Relaxed structures: F-43m NbRuSb(110) on I-42d CdSiAs2(101)

3 cells of NbRuSb(110) on 2 of CdSiAs2(101), with [001] along [010]; the film is strained by −4.1% and −4.9% in the plane and +4.6% along its normal. The learned potential PET-MAD placed the film on the substrate, for up to three pairs of terminations. DFT then relaxed up to 6 Å on each side of the interface, with the rest of the substrate held and the rest of the film rigid, and the same atoms of each slab alone.

The interface (40 As, 20 Cd, 33 Nb, 33 Ru, 33 Sb and 20 Si atoms), relaxed in r2SCAN+rVV10:
179
Lattice="5.8999 0 0 0 12.4103 0 0 0 64" pbc="T T F"
As 0.9 6.639 6.96
Cd 2.827 5.122 7.434
Cd 2.498 8.332 8.235
As 1.248 10.627 8.524
As 4.672 3.935 8.682
Si 0.032 5.946 9.031
As 1.67 1.82 9.444
Si 2.625 12.159 9.606
As 4.634 7.859 9.724
Si 5.855 9.783 10.328
Si 3.009 3.571 10.366
As 1.493 5.361 10.827
As 4.479 11.655 10.849
Cd 0.1 1.312 11.574
Cd 2.928 7.386 11.688
As 4.198 3.092 12.329
As 1.22 9.309 12.287
Cd 0 4.995 12.95
Cd 2.95 11.2 12.95
As 1.475 0.805 13.809
As 4.425 7.01 13.809
Si 2.95 2.593 14.248
Si 0 8.799 14.248
As 1.713 4.495 14.897
As 4.663 10.7 14.897
Si 0 0.192 15.546
Si 2.95 6.397 15.546
As 4.425 1.981 15.985
As 1.475 8.186 15.985
Cd 0 3.996 16.843
Cd 2.95 10.201 16.843
As 4.186 5.898 17.492
As 1.237 12.103 17.492
Cd 2.95 1.594 18.141
Cd 0 7.8 18.141
As 1.475 3.61 19
As 4.425 9.815 19
Si 2.95 5.398 19.439
Si 0 11.603 19.439
As 4.663 1.095 20.087
As 1.713 7.3 20.087
Si 0 2.997 20.736
Si 2.95 9.202 20.736
As 4.425 4.785 21.175
As 1.475 10.991 21.175
Cd 2.95 0.596 22.034
Cd 0 6.801 22.034
As 1.237 2.497 22.683
As 4.186 8.703 22.683
Cd 2.95 4.399 23.331
Cd 0 10.604 23.331
As 4.425 0.209 24.19
As 1.475 6.415 24.19
Si 0 1.998 24.629
Si 2.95 8.203 24.629
As 4.663 3.9 25.278
As 1.713 10.105 25.278
Si 0 5.802 25.927
Si 2.95 12.007 25.927
As 1.475 1.385 26.366
As 4.425 7.59 26.366
Cd 2.95 3.4 27.224
Cd 0 9.605 27.224
As 4.199 11.451 27.82
As 1.299 5.361 27.862
Cd 5.618 1.151 28.326
Cd 3.01 7.287 28.644
As 4.401 3.196 29.409
As 1.367 9.177 29.493
Si 2.886 10.951 29.706
Si 0.07 4.954 29.824
As 1.77 0.588 29.892
As 4.782 6.836 30.631
Si 2.873 2.32 30.994
Si 0.076 8.742 31.547
As 4.261 10.323 31.506
As 1.466 4.26 31.678
Cd 0.237 12.245 31.727
Cd 3.899 5.005 32.365
As 3.905 1.163 32.814
Ru 0.309 4.873 34.006
Ru 0.232 9.012 33.997
Nb 4.565 11.107 34.043
Sb 2.001 7.012 34.071
Nb 4.809 7.016 34.2
Sb 1.783 11.147 34.203
Ru 0.107 0.78 34.343
Sb 1.855 2.723 34.332
Nb 4.729 2.922 34.421
Nb 1.813 4.976 36.408
Ru 3.299 7.021 36.448
Nb 1.777 9.036 36.389
Sb 4.831 9.124 36.393
Nb 1.704 0.77 36.51
Sb 4.861 4.987 36.465
Ru 3.17 11.102 36.484
Sb 4.708 0.754 36.582
Ru 3.254 2.921 36.557
Ru 0.308 4.957 38.729
Sb 1.878 7.017 38.709
Nb 4.745 7.017 38.729
Ru 0.283 9.063 38.709
Nb 4.708 11.115 38.739
Ru 0.284 0.788 38.757
Sb 1.835 2.869 38.759
Nb 4.73 2.886 38.766
Sb 1.835 11.123 38.753
Nb 1.778 0.799 41.001
Sb 4.807 0.799 41.004
Ru 3.242 2.867 41.002
Nb 1.778 4.936 41.001
Sb 4.807 4.936 41.004
Ru 3.242 7.004 41.002
Nb 1.778 9.072 41.001
Sb 4.807 9.073 41.004
Ru 3.242 11.14 41.002
Ru 0.292 0.798 43.276
Sb 1.857 2.867 43.278
Nb 4.728 2.867 43.275
Ru 0.292 4.935 43.276
Sb 1.857 7.004 43.278
Nb 4.728 7.004 43.275
Ru 0.292 9.072 43.276
Sb 1.857 11.141 43.278
Nb 4.728 11.141 43.275
Nb 1.778 0.799 45.549
Nb 1.778 4.936 45.549
Nb 1.778 9.072 45.549
Sb 4.807 0.799 45.551
Ru 3.242 2.867 45.55
Sb 4.807 4.936 45.551
Ru 3.242 7.004 45.55
Sb 4.807 9.073 45.551
Ru 3.242 11.14 45.55
Ru 0.292 0.798 47.824
Sb 1.857 2.867 47.825
Nb 4.728 2.867 47.822
Ru 0.292 4.935 47.824
Sb 1.857 7.004 47.825
Nb 4.728 7.004 47.822
Ru 0.292 9.072 47.824
Sb 1.857 11.141 47.825
Nb 4.728 11.141 47.822
Nb 1.778 0.799 50.096
Sb 4.807 0.799 50.099
Ru 3.242 2.867 50.098
Nb 1.778 4.936 50.096
Sb 4.807 4.936 50.099
Ru 3.242 7.004 50.098
Nb 1.778 9.072 50.096
Sb 4.807 9.073 50.099
Ru 3.242 11.14 50.098
Ru 0.298 0.799 52.343
Nb 4.734 2.869 52.34
Ru 0.298 4.936 52.343
Nb 4.734 7.005 52.34
Ru 0.298 9.072 52.343
Nb 4.734 11.142 52.34
Sb 1.862 2.868 52.383
Sb 1.862 7.004 52.383
Sb 1.862 11.141 52.383
Sb 4.809 0.801 54.58
Ru 3.276 2.869 54.626
Sb 4.809 4.938 54.58
Ru 3.276 7.006 54.626
Sb 4.809 9.075 54.58
Ru 3.276 11.143 54.626
Nb 1.789 0.802 54.688
Nb 1.789 4.939 54.688
Nb 1.789 9.075 54.688
Ru 0.303 0.802 56.768
Nb 4.779 2.869 56.773
Ru 0.303 4.939 56.768
Nb 4.779 7.005 56.773
Ru 0.303 9.076 56.768
Nb 4.779 11.142 56.773
Sb 1.964 2.869 57.082
Sb 1.964 7.005 57.082
Sb 1.964 11.142 57.082

The strained slab of F-43m NbRuSb(110) alone (33 Nb, 33 Ru and 33 Sb atoms), relaxed in r2SCAN+rVV10:
99
Lattice="5.8999 0 0 0 12.4103 0 0 0 38.4" pbc="T T F"
Sb 2.002 2.831 7.583
Sb 2.002 6.968 7.583
Sb 2.001 11.104 7.583
Ru 0.31 0.763 8.009
Nb 4.768 2.83 8.025
Ru 0.311 4.9 8.009
Nb 4.768 6.967 8.025
Ru 0.31 9.036 8.009
Nb 4.768 11.104 8.025
Nb 1.726 0.762 10.063
Ru 3.237 2.831 10.098
Nb 1.726 4.899 10.063
Ru 3.237 6.967 10.098
Nb 1.726 9.036 10.063
Ru 3.237 11.104 10.098
Sb 4.755 0.762 10.186
Sb 4.755 4.899 10.186
Sb 4.755 9.036 10.186
Ru 0.273 0.762 12.4
Sb 1.839 2.83 12.371
Nb 4.704 2.83 12.405
Ru 0.273 4.899 12.4
Sb 1.839 6.967 12.371
Nb 4.704 6.967 12.405
Ru 0.273 9.036 12.4
Sb 1.839 11.104 12.371
Nb 4.704 11.104 12.405
Nb 1.76 0.762 14.653
Sb 4.789 0.762 14.655
Ru 3.224 2.829 14.654
Nb 1.76 4.899 14.653
Sb 4.789 4.899 14.655
Ru 3.224 6.966 14.654
Nb 1.76 9.035 14.653
Sb 4.789 9.035 14.655
Ru 3.224 11.103 14.654
Ru 0.274 0.761 16.928
Sb 1.839 2.83 16.929
Nb 4.709 2.83 16.926
Ru 0.274 4.898 16.928
Sb 1.839 6.967 16.929
Nb 4.709 6.967 16.926
Ru 0.274 9.035 16.928
Sb 1.839 11.104 16.929
Nb 4.709 11.104 16.926
Nb 1.76 0.762 19.2
Sb 4.789 0.762 19.203
Ru 3.224 2.829 19.201
Nb 1.76 4.899 19.2
Sb 4.789 4.899 19.203
Ru 3.224 6.966 19.201
Nb 1.76 9.035 19.2
Sb 4.789 9.035 19.203
Ru 3.224 11.103 19.201
Ru 0.274 0.761 21.475
Sb 1.839 2.83 21.477
Nb 4.709 2.83 21.474
Ru 0.274 4.898 21.475
Sb 1.839 6.967 21.477
Nb 4.709 6.967 21.474
Ru 0.274 9.035 21.475
Sb 1.839 11.104 21.477
Nb 4.709 11.104 21.474
Nb 1.76 0.762 23.748
Ru 3.224 2.829 23.749
Nb 1.76 4.899 23.748
Ru 3.224 6.966 23.749
Nb 1.76 9.035 23.748
Ru 3.224 11.103 23.749
Sb 4.789 0.762 23.75
Sb 4.789 4.899 23.75
Sb 4.789 9.035 23.75
Ru 0.28 0.762 25.995
Sb 1.843 2.83 26.035
Nb 4.716 2.831 25.991
Ru 0.28 4.899 25.995
Sb 1.843 6.967 26.035
Nb 4.716 6.968 25.991
Ru 0.28 9.035 25.995
Sb 1.843 11.104 26.035
Nb 4.716 11.105 25.991
Sb 4.791 0.764 28.231
Sb 4.791 4.901 28.231
Sb 4.791 9.037 28.231
Nb 1.77 0.764 28.339
Ru 3.258 2.832 28.277
Nb 1.77 4.901 28.339
Ru 3.258 6.969 28.277
Nb 1.77 9.038 28.339
Ru 3.258 11.105 28.277
Ru 0.285 0.765 30.419
Nb 4.761 2.831 30.424
Ru 0.285 4.902 30.419
Nb 4.761 6.968 30.424
Ru 0.285 9.038 30.419
Nb 4.761 11.105 30.424
Sb 1.945 2.831 30.734
Sb 1.945 6.968 30.734
Sb 1.945 11.105 30.734
